Relaxed structures from a DFT study of these cases:
- Ti in place of one Al atom in the top plane of the Al/Rh-terminated RhAl(110) surface
- Ti in place of one Al atom 2.2 Å below the Al/Rh-terminated RhAl(110) surface
- Ti in place of one Al atom 4.3 Å below the Al/Rh-terminated RhAl(110) surface

They can include metastable forms, forms that only their symmetry keeps from distorting, and reference structures, such as a clean host or a free molecule. Many lattices were held, and may come from another functional. Learned potentials proposed many of the starting structures, and made any amorphous part.

A slab (35 Al, 36 Rh and 1 Ti atoms), relaxed in rev-vdW-DF2 with the first 24 atoms held:
72
Lattice="8.9631 0 0 -2.9877 8.4505 0 0 0 24.1" pbc="T T F"
Rh 4.482 0 5.5
Al 1.992 0.704 5.5
Rh -0.498 1.408 5.5
Al 5.975 2.113 5.5
Rh 3.486 2.817 5.5
Al 0.996 3.521 5.5
Rh -1.494 4.225 5.5
Al 4.979 4.929 5.5
Rh 2.49 5.634 5.5
Al 0 6.338 5.5
Rh -2.49 7.042 5.5
Al 3.984 7.746 5.5
Al 0 0 7.613
Rh 6.473 0.704 7.613
Al 3.984 1.408 7.613
Rh 1.494 2.113 7.613
Al -0.996 2.817 7.613
Rh 5.477 3.521 7.613
Al 2.988 4.225 7.613
Rh 0.498 4.929 7.613
Al -1.992 5.634 7.613
Rh 4.482 6.338 7.613
Al 1.992 7.042 7.613
Rh -0.498 7.746 7.613
Rh 4.482 0.001 9.721
Al 1.993 0.704 9.714
Rh -0.498 1.408 9.725
Al 5.974 2.112 9.714
Rh 3.485 2.816 9.721
Al 0.995 3.52 9.711
Rh 7.467 4.224 9.721
Al 4.98 4.928 9.711
Rh 2.49 5.634 9.713
Al -0.001 6.339 9.711
Rh -2.487 7.043 9.721
Al 3.984 7.748 9.711
Al 0.004 0.001 11.843
Rh 6.468 0.7 11.823
Rh 1.5 2.117 11.823
Al 7.964 2.817 11.843
Rh 5.469 3.519 11.824
Al 2.984 4.233 11.831
Rh 0.497 4.929 11.811
Al -1.992 5.634 11.841
Rh 4.482 6.338 11.811
Al 1.995 7.034 11.831
Rh -0.489 7.748 11.824
Al 3.984 1.409 11.852
Rh 4.485 0 13.928
Rh -0.498 1.409 13.9
Rh 3.483 2.817 13.928
Rh 7.464 4.224 13.9
Rh 2.49 5.634 13.899
Rh -2.484 7.044 13.9
Al 1.987 0.703 13.972
Al 5.981 2.115 13.973
Al 0.988 3.534 13.967
Al 4.976 4.944 13.965
Al 0.003 6.324 13.965
Al 3.992 7.734 13.967
Rh 6.484 0.69 15.961
Rh 1.484 2.128 15.961
Rh 5.463 3.537 15.961
Rh 0.49 4.929 15.969
Rh 4.491 6.339 15.969
Rh -0.482 7.731 15.961
Ti 3.984 1.409 16.118
Al 7.951 2.828 16.165
Al 2.976 4.241 16.217
Al -1.991 5.634 16.187
Al 2.004 7.027 16.217
Al -2.971 8.44 16.164

A slab (35 Al, 36 Rh and 1 Ti atoms), relaxed in rev-vdW-DF2 with the first 24 atoms held:
72
Lattice="8.9631 0 0 -2.9877 8.4505 0 0 0 24.1" pbc="T T F"
Rh 4.482 0 5.5
Al 1.992 0.704 5.5
Rh -0.498 1.408 5.5
Al 5.975 2.113 5.5
Rh 3.486 2.817 5.5
Al 0.996 3.521 5.5
Rh -1.494 4.225 5.5
Al 4.979 4.929 5.5
Rh 2.49 5.634 5.5
Al 0 6.338 5.5
Rh -2.49 7.042 5.5
Al 3.984 7.746 5.5
Al 0 0 7.613
Rh 6.473 0.704 7.613
Al 3.984 1.408 7.613
Rh 1.494 2.113 7.613
Al -0.996 2.817 7.613
Rh 5.477 3.521 7.613
Al 2.988 4.225 7.613
Rh 0.498 4.929 7.613
Al -1.992 5.634 7.613
Rh 4.482 6.338 7.613
Al 1.992 7.042 7.613
Rh -0.498 7.746 7.613
Rh 4.481 -0.001 9.72
Al 1.99 0.707 9.707
Rh 8.463 1.408 9.719
Al 5.975 2.113 9.712
Rh 3.487 2.818 9.719
Al 0.997 3.519 9.707
Rh -1.494 4.226 9.72
Al 4.98 4.931 9.714
Rh 2.491 5.634 9.721
Al 0 6.338 9.714
Rh 6.472 7.042 9.721
Al 3.983 7.745 9.714
Al 0 -0.001 11.841
Rh 6.471 0.704 11.821
Al 3.981 1.407 11.84
Rh 1.494 2.113 11.814
Al -0.994 2.819 11.84
Rh 5.48 3.521 11.821
Al 2.988 4.226 11.841
Rh 0.502 4.922 11.814
Rh 4.482 6.338 11.826
Rh -0.502 7.753 11.814
Al -1.983 5.636 11.851
Al 1.983 7.039 11.851
Rh 4.481 0.007 13.915
Rh 8.46 1.407 13.896
Rh 3.49 2.818 13.896
Rh 7.47 4.218 13.915
Rh 2.5 5.63 13.916
Rh 6.463 7.045 13.915
Al 1.988 0.708 13.97
Al 5.975 2.112 13.971
Al 0.999 3.517 13.97
Al 4.993 4.924 13.978
Al 3.97 7.752 13.978
Ti 0 6.338 14.067
Rh 6.463 0.707 15.967
Rh 1.494 2.113 15.965
Rh 5.488 3.518 15.967
Rh 0.508 4.912 16.012
Rh 4.482 6.338 15.967
Rh -0.508 7.764 16.012
Al 8.942 0.014 16.176
Al 3.987 1.43 16.182
Al 7.964 2.795 16.182
Al 3.009 4.211 16.176
Al 6.967 5.63 16.197
Al 1.997 7.045 16.197

A slab (35 Al, 36 Rh and 1 Ti atoms), relaxed in rev-vdW-DF2 with the first 24 atoms held:
72
Lattice="8.9631 0 0 -2.9877 8.4505 0 0 0 24.1" pbc="T T F"
Rh 4.482 0 5.5
Al 1.992 0.704 5.5
Rh -0.498 1.408 5.5
Al 5.975 2.113 5.5
Rh 3.486 2.817 5.5
Al 0.996 3.521 5.5
Rh -1.494 4.225 5.5
Al 4.979 4.929 5.5
Rh 2.49 5.634 5.5
Al 0 6.338 5.5
Rh -2.49 7.042 5.5
Al 3.984 7.746 5.5
Al 0 0 7.613
Rh 6.473 0.704 7.613
Al 3.984 1.408 7.613
Rh 1.494 2.113 7.613
Al -0.996 2.817 7.613
Rh 5.477 3.521 7.613
Al 2.988 4.225 7.613
Rh 0.498 4.929 7.613
Al -1.992 5.634 7.613
Rh 4.482 6.338 7.613
Al 1.992 7.042 7.613
Rh -0.498 7.746 7.613
Rh 4.482 0 9.722
Al 1.991 0.702 9.714
Rh -0.496 1.408 9.725
Al 5.979 2.112 9.714
Rh 3.489 2.81 9.721
Al 0.996 3.521 9.716
Rh -1.494 4.225 9.728
Al 4.98 4.93 9.715
Rh 2.486 5.64 9.721
Al -0.004 6.338 9.714
Rh 6.471 7.042 9.725
Al 3.984 7.748 9.714
Al 0 0 11.849
Rh 6.478 0.706 11.825
Rh 1.495 2.102 11.833
Rh 5.487 3.515 11.832
Rh 0.489 4.936 11.833
Rh 4.481 6.348 11.833
Rh -0.502 7.744 11.825
Al 3.988 1.4 11.853
Al -0.984 2.812 11.85
Ti 2.988 4.225 11.879
Al 6.96 5.638 11.85
Al 1.987 7.05 11.852
Rh 4.482 0 13.914
Rh -0.495 1.406 13.909
Rh 3.491 2.809 13.93
Rh -1.494 4.225 13.906
Rh 2.485 5.641 13.93
Rh 6.471 7.044 13.909
Al 1.992 0.698 13.991
Al 5.982 2.108 13.991
Al 0.991 3.518 13.997
Al 4.984 4.932 13.997
Al -0.007 6.342 13.991
Al 3.984 7.752 13.991
Rh 6.475 0.704 15.981
Rh 1.502 2.11 15.981
Rh 5.479 3.517 15.981
Rh 0.497 4.933 15.981
Rh 4.474 6.34 15.981
Rh -0.499 7.746 15.981
Al 0 0 16.184
Al 3.991 1.392 16.21
Al -0.992 2.813 16.175
Al 2.988 4.225 16.196
Al 6.968 5.637 16.175
Al 1.985 7.058 16.21
